Relaxed structures: Pm-3m AuZn(100) on P63mc GaN(10-10)

5 cells of AuZn(100) on 3 of GaN(10-10), with [010] along [1-210]; the film is strained by +1.4% and −1.0% in the plane and −0.1% along its normal. The learned potential PET-MAD placed the film on the substrate, for up to three pairs of terminations. DFT then relaxed up to 6 Å on each side of the interface, with the rest of the substrate held and the rest of the film rigid, and the same atoms of each slab alone.

The interface (20 Au, 42 Ga, 42 N and 20 Zn atoms), relaxed in r2SCAN+rVV10:
124
Lattice="3.1824 0 0 0 15.5482 0 0 0 44.8" pbc="T T F"
N 0.001 3.224 7.274
N 0.001 8.407 7.274
N 0.001 13.59 7.274
Ga 3.181 5.015 7.538
Ga 3.181 10.198 7.538
Ga 3.181 15.38 7.538
Ga 1.593 2.605 8.079
Ga 1.593 7.788 8.079
Ga 1.593 12.971 8.079
N 1.591 0.658 8.152
N 1.591 5.841 8.152
N 1.591 11.024 8.152
N 1.592 3.223 9.999
N 1.592 8.406 9.999
N 1.592 13.588 9.999
Ga 1.59 5.163 10.053
Ga 1.59 10.346 10.053
Ga 1.59 15.528 10.053
N 3.181 0.646 10.916
Ga 0.001 2.606 10.906
N 3.181 5.829 10.916
Ga 0.001 7.788 10.906
N 3.181 11.012 10.916
Ga 0.001 12.971 10.906
Ga 0 0 12.755
N 0 3.23 12.755
Ga 0 5.183 12.755
N 0 8.413 12.755
Ga 0 10.365 12.755
N 0 13.596 12.755
N 1.591 0.639 13.674
Ga 1.591 2.591 13.674
N 1.591 5.822 13.674
Ga 1.591 7.774 13.674
N 1.591 11.004 13.674
Ga 1.591 12.957 13.674
Ga 1.591 0 15.511
N 1.591 3.23 15.511
Ga 1.591 5.183 15.511
N 1.591 8.413 15.511
Ga 1.591 10.365 15.511
N 1.591 13.596 15.511
N 0 0.639 16.43
Ga 0 2.591 16.43
N 0 5.822 16.43
Ga 0 7.774 16.43
N 0 11.004 16.43
Ga 0 12.957 16.43
Ga 0 0 18.267
N 0 3.23 18.267
Ga 0 5.183 18.267
N 0 8.413 18.267
Ga 0 10.365 18.267
N 0 13.596 18.267
N 1.591 0.639 19.186
Ga 1.591 2.591 19.186
N 1.591 5.822 19.186
Ga 1.591 7.774 19.186
N 1.591 11.004 19.186
Ga 1.591 12.957 19.186
Ga 1.591 0.013 21.037
N 1.591 3.224 21.025
Ga 1.591 5.173 21.026
N 1.592 8.415 21.015
Ga 1.591 10.369 21.007
N 1.591 13.61 21.013
N 0 5.813 21.939
Ga 0.001 7.753 21.905
N 0 11.022 21.888
Ga 0 12.971 21.922
N 0 0.64 21.966
Ga 0 2.589 21.954
N 0.003 8.448 23.729
Ga 0 10.391 23.714
N 3.182 3.249 23.786
Ga 3.182 5.196 23.808
N 0 13.589 23.766
Ga 3.182 15.545 23.825
N 1.591 5.909 24.639
Ga 1.594 7.827 24.618
N 1.591 10.962 24.604
N 1.591 0.644 24.726
Ga 1.591 2.607 24.737
Ga 1.591 12.922 24.68
Zn 1.587 10.2 26.425
Zn 1.591 0.159 26.622
Zn 1.587 5.98 26.594
Zn 1.589 3.427 27.047
Au 3.173 8.167 27.143
Zn 1.589 12.946 27.091
Au 3.181 1.766 28.305
Au 3.18 11.115 28.313
Au 3.178 5.164 28.48
Au 3.181 14.51 28.451
Zn 1.587 7.108 29.322
Zn 1.589 12.751 29.838
Zn 1.588 3.507 29.852
Zn 1.589 9.684 29.857
Zn 1.589 0.442 30.036
Au 3.18 8.076 31.278
Au 3.18 2.025 31.445
Au 3.18 5.127 31.383
Au 3.18 11.245 31.421
Au 3.18 14.335 31.427
Zn 1.589 0.391 32.947
Zn 1.589 3.5 32.947
Zn 1.589 6.61 32.947
Zn 1.589 9.72 32.947
Zn 1.589 12.829 32.947
Au 3.18 1.945 34.481
Au 3.18 5.054 34.481
Au 3.18 8.164 34.481
Au 3.18 11.274 34.481
Au 3.18 14.383 34.481
Zn 1.586 0.389 36.14
Zn 1.586 3.499 36.14
Zn 1.586 6.608 36.14
Zn 1.586 9.718 36.14
Zn 1.586 12.828 36.14
Au 3.176 1.942 37.546
Au 3.176 5.052 37.546
Au 3.176 8.162 37.546
Au 3.176 11.271 37.546
Au 3.176 14.381 37.546

The strained slab of Pm-3m AuZn(100) alone (20 Au and 20 Zn atoms), relaxed in r2SCAN+rVV10:
40
Lattice="3.1824 0 0 0 15.5482 0 0 0 24" pbc="T T F"
Zn 1.588 0.611 6.543
Zn 1.589 3.141 6.545
Zn 1.588 12.569 6.583
Zn 1.589 9.97 6.678
Zn 1.589 6.622 6.826
Au 3.18 14.38 7.575
Au 3.181 4.829 7.75
Au 3.18 8.308 7.946
Au 3.18 1.876 8.36
Au 3.18 11.34 8.367
Zn 1.589 0.191 9.623
Zn 1.59 6.561 9.578
Zn 1.589 13.043 9.624
Zn 1.589 3.616 9.681
Zn 1.589 9.647 9.765
Au 3.181 5.083 11.233
Au 3.181 8.1 11.231
Au 3.181 1.953 11.28
Au 3.182 11.284 11.296
Au 3.181 14.39 11.284
Zn 1.591 0.39 12.804
Zn 1.591 3.499 12.804
Zn 1.591 6.609 12.804
Zn 1.591 9.719 12.804
Zn 1.591 12.828 12.804
Au 3.181 1.943 14.338
Au 3.181 5.053 14.338
Au 3.181 8.163 14.338
Au 3.181 11.273 14.338
Au 3.181 14.382 14.338
Zn 1.587 0.388 15.997
Zn 1.587 3.498 15.997
Zn 1.587 6.607 15.997
Zn 1.587 9.717 15.997
Zn 1.587 12.827 15.997
Au 3.177 1.941 17.403
Au 3.177 5.051 17.403
Au 3.177 8.161 17.403
Au 3.177 11.27 17.403
Au 3.177 14.38 17.403

The interface (20 Au, 42 Ga, 42 N and 20 Zn atoms), relaxed in r2SCAN+rVV10:
124
Lattice="3.1824 0 0 0 15.5482 0 0 0 44.8" pbc="T T F"
N 0.001 3.224 7.28
N 0.001 8.407 7.28
N 0.001 13.59 7.28
Ga 3.181 5.015 7.544
Ga 3.181 10.198 7.544
Ga 3.181 15.38 7.544
Ga 1.593 2.605 8.085
Ga 1.593 7.788 8.085
Ga 1.593 12.971 8.085
N 1.591 0.658 8.159
N 1.591 5.841 8.159
N 1.591 11.024 8.159
N 1.592 3.223 10.005
N 1.592 8.406 10.005
N 1.592 13.588 10.005
Ga 1.59 5.163 10.059
Ga 1.59 10.346 10.059
Ga 1.59 15.528 10.059
N 3.181 0.646 10.923
Ga 0.001 2.606 10.913
N 3.181 5.829 10.923
Ga 0.001 7.788 10.913
N 3.181 11.012 10.923
Ga 0.001 12.971 10.913
Ga 0 0 12.762
N 0 3.23 12.762
Ga 0 5.183 12.762
N 0 8.413 12.762
Ga 0 10.365 12.762
N 0 13.596 12.762
N 1.591 0.639 13.68
Ga 1.591 2.591 13.68
N 1.591 5.822 13.68
Ga 1.591 7.774 13.68
N 1.591 11.004 13.68
Ga 1.591 12.957 13.68
Ga 1.591 0 15.518
N 1.591 3.23 15.518
Ga 1.591 5.183 15.518
N 1.591 8.413 15.518
Ga 1.591 10.365 15.518
N 1.591 13.596 15.518
N 0 0.639 16.436
Ga 0 2.591 16.436
N 0 5.822 16.436
Ga 0 7.774 16.436
N 0 11.004 16.436
Ga 0 12.957 16.436
Ga 0 0 18.274
N 0 3.23 18.274
Ga 0 5.183 18.274
N 0 8.413 18.274
Ga 0 10.365 18.274
N 0 13.596 18.274
N 1.591 0.639 19.192
Ga 1.591 2.591 19.192
N 1.591 5.822 19.192
Ga 1.591 7.774 19.192
N 1.591 11.004 19.192
Ga 1.591 12.957 19.192
N 1.591 3.243 21.031
Ga 1.591 5.196 21.037
N 1.591 8.407 21.036
Ga 1.592 10.359 21.037
N 1.591 13.593 21.023
Ga 1.591 15.546 21.012
N 0 0.652 21.895
Ga 0 2.596 21.929
Ga 0 12.93 21.915
N 0 5.822 21.959
Ga 0 7.773 21.953
N 0 10.99 21.956
Ga 0 0.008 23.726
N 0 13.622 23.733
N 0 3.218 23.798
Ga 0 5.17 23.817
N 0 8.445 23.801
Ga 0 10.397 23.843
N 1.592 0.593 24.589
N 1.592 11.109 24.637
Ga 1.592 13.022 24.624
Ga 1.592 2.508 24.652
N 1.592 5.835 24.653
Ga 1.592 7.751 24.675
Au 1.593 14.945 26.537
Au 1.593 5.345 26.818
Au 1.593 11.393 26.83
Au 1.593 8.496 27.081
Au 1.593 2.429 27.151
Zn 0.002 13.344 27.859
Zn 0.002 0.68 28.304
Zn 0.002 6.893 28.347
Zn 0.002 3.99 28.484
Zn 0.002 10.083 28.501
Au 1.593 11.897 29.639
Au 1.594 14.759 29.862
Au 1.594 2.248 30.018
Au 1.593 5.499 29.968
Au 1.594 8.562 30.046
Zn 0.002 10.264 31.387
Zn 0.002 13.169 31.423
Zn 0.003 0.695 31.503
Zn 0.002 3.869 31.474
Zn 0.002 6.987 31.535
Au 1.594 2.306 33.052
Au 1.594 5.415 33.052
Au 1.594 8.525 33.052
Au 1.594 11.635 33.052
Au 1.594 14.744 33.052
Zn 0.003 0.753 34.579
Zn 0.003 3.863 34.579
Zn 0.003 6.973 34.579
Zn 0.003 10.082 34.579
Zn 0.003 13.192 34.579
Au 1.593 2.306 36.19
Au 1.593 5.416 36.19
Au 1.593 8.525 36.19
Au 1.593 11.635 36.19
Au 1.593 14.745 36.19
Zn 0.001 0.753 37.554
Zn 0.001 3.862 37.554
Zn 0.001 6.972 37.554
Zn 0.001 10.082 37.554
Zn 0.001 13.191 37.554

The strained slab of Pm-3m AuZn(100) alone (20 Au and 20 Zn atoms), relaxed in r2SCAN+rVV10:
40
Lattice="3.1824 0 0 0 15.5482 0 0 0 24" pbc="T T F"
Au 1.593 2.208 6.649
Au 1.593 11.755 6.646
Au 1.593 14.758 6.643
Au 1.592 5.179 6.673
Au 1.592 8.781 6.671
Zn 0 6.981 7.7
Zn 0.002 0.726 8.095
Zn 0.002 3.746 8.128
Zn 0.002 10.216 8.124
Zn 0.002 13.236 8.09
Au 1.595 5.503 9.668
Au 1.597 8.46 9.667
Au 1.594 2.31 9.79
Au 1.595 11.649 9.786
Au 1.595 14.752 9.76
Zn 0.004 3.929 11.232
Zn 0.004 10.031 11.232
Zn 0.004 0.757 11.292
Zn 0.004 6.981 11.257
Zn 0.004 13.198 11.292
Au 1.596 2.314 12.834
Au 1.596 5.423 12.834
Au 1.596 8.533 12.834
Au 1.596 11.643 12.834
Au 1.596 14.752 12.834
Zn 0.005 0.761 14.361
Zn 0.005 3.871 14.361
Zn 0.005 6.981 14.361
Zn 0.005 10.09 14.361
Zn 0.005 13.2 14.361
Au 1.595 2.314 15.973
Au 1.595 5.424 15.973
Au 1.595 8.533 15.973
Au 1.595 11.643 15.973
Au 1.595 14.753 15.973
Zn 0.003 0.761 17.337
Zn 0.003 3.87 17.337
Zn 0.003 6.98 17.337
Zn 0.003 10.09 17.337
Zn 0.003 13.199 17.337
